Relaxed structures: Fd-3m La2Hf2O7(110) on Pnma GeSe(001)

1 cell of La2Hf2O7(110) on 2 of GeSe(001), with [1-10] along [010]; the film is strained by +1.6% and −0.3% in the plane and −0.4% along its normal. The learned potential PET-MAD placed the film on the substrate, for up to three pairs of terminations. DFT then relaxed up to 6 Å on each side of the interface, with the rest of the substrate held and the rest of the film rigid, and the same atoms of each slab alone.

The interface (40 Ge, 20 Hf, 20 La, 70 O and 40 Se atoms), relaxed in r2SCAN+rVV10:
190
Lattice="7.5709 0 0 0 10.9043 0 0 0 57.6" pbc="T T F"
Ge 2.84 0.512 6.885
Ge 6.625 0.512 6.885
Se 0.948 1.534 8.245
Se 4.733 1.534 8.245
Se 2.836 9.196 8.165
Se 6.622 9.196 8.165
Ge 0.944 4.102 8.71
Ge 4.729 4.102 8.71
Ge 0.943 9.579 9.845
Ge 4.728 9.579 9.845
Se 2.836 3.809 10.379
Se 6.622 3.809 10.379
Se 0.948 7.088 10.46
Se 4.733 7.088 10.46
Ge 2.839 1.29 11.031
Ge 6.625 1.29 11.031
Ge 2.841 6.818 12.155
Ge 6.627 6.818 12.155
Se 0.946 1.612 12.717
Se 4.732 1.612 12.717
Se 2.839 9.292 12.82
Se 6.625 9.292 12.82
Ge 0.946 4.108 13.3
Ge 4.732 4.108 13.3
Ge 0.946 9.56 14.523
Ge 4.732 9.56 14.523
Se 2.839 3.84 15.002
Se 6.625 3.84 15.002
Se 0.946 7.064 15.106
Se 4.732 7.064 15.106
Ge 2.839 1.344 15.586
Ge 6.625 1.344 15.586
Ge 2.839 6.796 16.808
Ge 6.625 6.796 16.808
Se 0.946 1.612 17.288
Se 4.732 1.612 17.288
Se 2.839 9.292 17.391
Se 6.625 9.292 17.391
Ge 0.946 4.108 17.871
Ge 4.732 4.108 17.871
Ge 0.946 9.56 19.094
Ge 4.732 9.56 19.094
Se 2.839 3.84 19.574
Se 6.625 3.84 19.574
Se 0.946 7.064 19.677
Se 4.732 7.064 19.677
Ge 2.839 1.344 20.157
Ge 6.625 1.344 20.157
Ge 2.839 6.796 21.379
Ge 6.625 6.796 21.379
Se 0.946 1.612 21.859
Se 4.732 1.612 21.859
Se 2.839 9.292 21.962
Se 6.625 9.292 21.962
Ge 0.946 4.108 22.442
Ge 4.732 4.108 22.442
Ge 0.946 9.56 23.665
Ge 4.732 9.56 23.665
Se 2.839 3.84 24.145
Se 6.625 3.84 24.145
Se 0.986 7.051 24.225
Se 4.765 7.047 24.283
Ge 6.534 1.341 24.707
Ge 2.852 1.356 24.744
Ge 6.694 6.783 25.948
Ge 2.849 6.782 25.97
Se 0.873 1.611 26.411
Se 2.906 9.347 26.409
Se 6.676 9.353 26.372
Se 4.705 1.623 26.469
Ge 4.563 4.022 27.459
Ge 0.756 4.161 27.635
Ge 0.99 10.302 27.795
Ge 4.813 9.707 28.06
Se 4.953 7.132 28.642
Se 1.203 6.721 28.939
Se 2.666 3.244 28.978
Se 6.352 3.511 29.177
Ge 6.897 7.791 30.205
Ge 3.139 7.664 30.273
O 3.512 6.171 31.357
O 6.718 6.354 31.389
La 1.449 4.526 31.509
Hf 5.225 4.888 31.697
O 3.736 3.572 32.131
O 6.757 3.677 32.252
O 1.439 2.482 33.132
O 1.418 5.916 33.447
O 5.234 1.345 33.496
O 5.183 5.641 33.545
Hf 3.402 2.225 33.612
Hf 7.052 2.236 33.643
La 3.279 7.534 33.57
La 7.123 7.538 33.579
O 5.198 8.737 33.612
O 1.416 9.064 33.59
O 2.988 0.703 34.977
O 7.454 0.716 35.007
O 3.583 3.49 35.104
O 6.851 3.487 35.147
La 5.214 10.32 35.207
Hf 1.43 10.199 35.286
Hf 5.209 4.874 35.467
La 1.424 4.962 35.522
O 3.671 6.188 35.78
O 6.747 6.195 35.77
O 2.99 8.931 35.804
O 7.43 8.941 35.812
O 1.435 0.221 37.284
O 5.212 0.699 37.275
La 3.294 2.019 37.328
La 7.134 2.017 37.332
O 1.43 3.434 37.317
O 5.201 3.938 37.297
O 1.424 6.668 37.295
Hf 3.331 7.586 37.328
Hf 7.089 7.588 37.327
O 5.21 8.378 37.373
O 3.66 6.177 38.86
O 6.762 6.176 38.857
O 2.976 8.904 38.86
O 7.446 8.904 38.859
La 1.426 4.814 39.2
Hf 5.21 4.815 39.2
Hf 1.426 10.266 39.201
La 5.211 10.267 39.202
O 2.974 0.726 39.544
O 7.449 0.727 39.544
O 3.66 3.45 39.539
O 6.761 3.452 39.542
O 5.212 1.212 41.088
Hf 3.319 2.091 41.091
Hf 7.104 2.088 41.092
O 1.426 2.966 41.096
O 5.212 5.691 41.092
O 1.427 6.177 41.092
La 3.318 7.541 41.092
La 7.103 7.539 41.091
O 5.21 8.903 41.091
O 1.424 9.388 41.09
O 2.976 0.724 42.638
O 7.445 0.725 42.641
O 3.661 3.452 42.64
O 6.761 3.452 42.641
La 1.425 4.815 42.983
Hf 5.212 4.814 42.982
Hf 1.425 10.267 42.98
La 5.211 10.266 42.981
O 3.663 6.179 43.325
O 6.76 6.178 43.325
O 2.976 8.904 43.323
O 7.445 8.902 43.321
O 1.426 0.238 44.873
O 5.212 0.725 44.873
La 3.318 2.087 44.872
La 7.103 2.089 44.873
O 1.425 3.45 44.872
O 5.21 3.936 44.871
O 1.426 6.664 44.869
Hf 3.318 7.54 44.873
Hf 7.105 7.543 44.872
O 5.211 8.418 44.877
O 3.643 6.155 46.39
O 6.779 6.155 46.387
O 2.974 8.905 46.389
O 7.447 8.903 46.389
La 1.425 4.968 46.646
Hf 5.21 4.883 46.68
Hf 1.426 10.191 46.89
La 5.209 10.264 46.934
O 3.628 3.489 47.06
O 6.793 3.488 47.062
O 2.96 0.699 47.229
O 7.462 0.7 47.228
O 5.211 1.309 48.643
Hf 3.41 2.245 48.565
Hf 7.013 2.241 48.563
O 5.215 5.691 48.563
O 5.209 8.751 48.611
O 1.424 5.929 48.679
La 3.288 7.55 48.746
La 7.131 7.548 48.737
O 1.423 9.075 48.65
O 1.426 2.695 48.913
O 3.753 3.464 50.141
O 6.676 3.464 50.141
Hf 5.212 4.989 50.368
La 1.419 4.655 50.501
O 3.519 6.103 50.71
O 6.907 6.104 50.714

The strained slab of Fd-3m La2Hf2O7(110) alone (20 Hf, 20 La and 70 O atoms), relaxed in r2SCAN+rVV10:
110
Lattice="7.5709 0 0 0 10.9043 0 0 0 33.6" pbc="T T F"
O 3.515 6.073 7.178
O 6.905 6.072 7.177
La 1.419 4.627 7.386
Hf 5.209 4.962 7.518
O 3.742 3.444 7.733
O 6.678 3.442 7.732
O 1.423 2.682 8.959
O 5.208 1.316 9.242
O 1.423 5.917 9.22
La 3.299 7.49 9.155
La 7.119 7.491 9.157
O 5.209 8.729 9.23
O 1.423 9.043 9.216
Hf 3.402 2.248 9.326
Hf 7.016 2.247 9.327
O 5.209 5.646 9.323
O 2.95 0.691 10.634
O 7.467 0.69 10.633
O 3.611 3.492 10.822
O 6.806 3.492 10.822
Hf 1.423 10.163 10.939
La 5.209 10.283 10.878
Hf 5.209 4.873 11.244
La 1.425 4.951 11.274
O 3.657 6.174 11.498
O 6.761 6.174 11.497
O 2.991 8.923 11.484
O 7.426 8.922 11.482
O 1.423 0.203 12.969
O 5.208 0.672 12.954
La 3.283 1.98 13.024
La 7.13 1.985 13.026
O 1.423 3.4 13.029
O 5.21 3.896 13.02
O 1.423 6.668 13.017
Hf 3.327 7.59 13.018
Hf 7.09 7.59 13.018
O 5.209 8.375 13.069
O 3.657 6.171 14.56
O 6.76 6.169 14.557
O 2.973 8.898 14.56
O 7.444 8.898 14.559
La 1.423 4.808 14.9
Hf 5.208 4.809 14.9
Hf 1.424 10.259 14.901
La 5.209 10.261 14.902
O 2.972 0.719 15.244
O 7.447 0.721 15.244
O 3.657 3.444 15.24
O 6.759 3.446 15.242
O 5.209 1.206 16.788
Hf 3.317 2.084 16.791
Hf 7.101 2.081 16.792
O 1.424 2.96 16.796
O 5.209 5.684 16.792
O 1.424 6.171 16.792
La 3.316 7.535 16.792
La 7.101 7.532 16.791
O 5.208 8.896 16.791
O 1.422 9.382 16.79
O 2.974 0.717 18.338
O 7.443 0.719 18.341
O 3.658 3.446 18.34
O 6.759 3.446 18.341
La 1.423 4.809 18.683
Hf 5.209 4.807 18.683
Hf 1.422 10.261 18.681
La 5.209 10.26 18.681
O 3.661 6.173 19.025
O 6.757 6.171 19.025
O 2.974 8.898 19.023
O 7.443 8.896 19.021
O 1.424 0.232 20.573
O 5.21 0.718 20.573
La 3.316 2.08 20.572
La 7.101 2.083 20.573
O 1.423 3.444 20.572
O 5.207 3.93 20.572
O 1.424 6.658 20.569
Hf 3.316 7.534 20.573
Hf 7.102 7.536 20.572
O 5.209 8.412 20.577
O 3.641 6.149 22.09
O 6.776 6.148 22.087
O 2.972 8.899 22.089
O 7.444 8.897 22.089
La 1.422 4.961 22.346
Hf 5.208 4.877 22.38
Hf 1.423 10.184 22.59
La 5.207 10.257 22.634
O 3.626 3.482 22.76
O 6.791 3.482 22.762
O 2.958 0.693 22.93
O 7.46 0.693 22.928
O 5.209 1.303 24.343
Hf 3.407 2.239 24.265
Hf 7.011 2.234 24.263
O 5.213 5.685 24.264
O 5.207 8.744 24.311
O 1.422 5.923 24.379
La 3.285 7.544 24.446
La 7.129 7.542 24.437
O 1.421 9.068 24.35
O 1.424 2.689 24.613
O 3.751 3.458 25.841
O 6.674 3.458 25.841
Hf 5.209 4.983 26.068
La 1.417 4.649 26.202
O 3.517 6.097 26.41
O 6.905 6.097 26.414
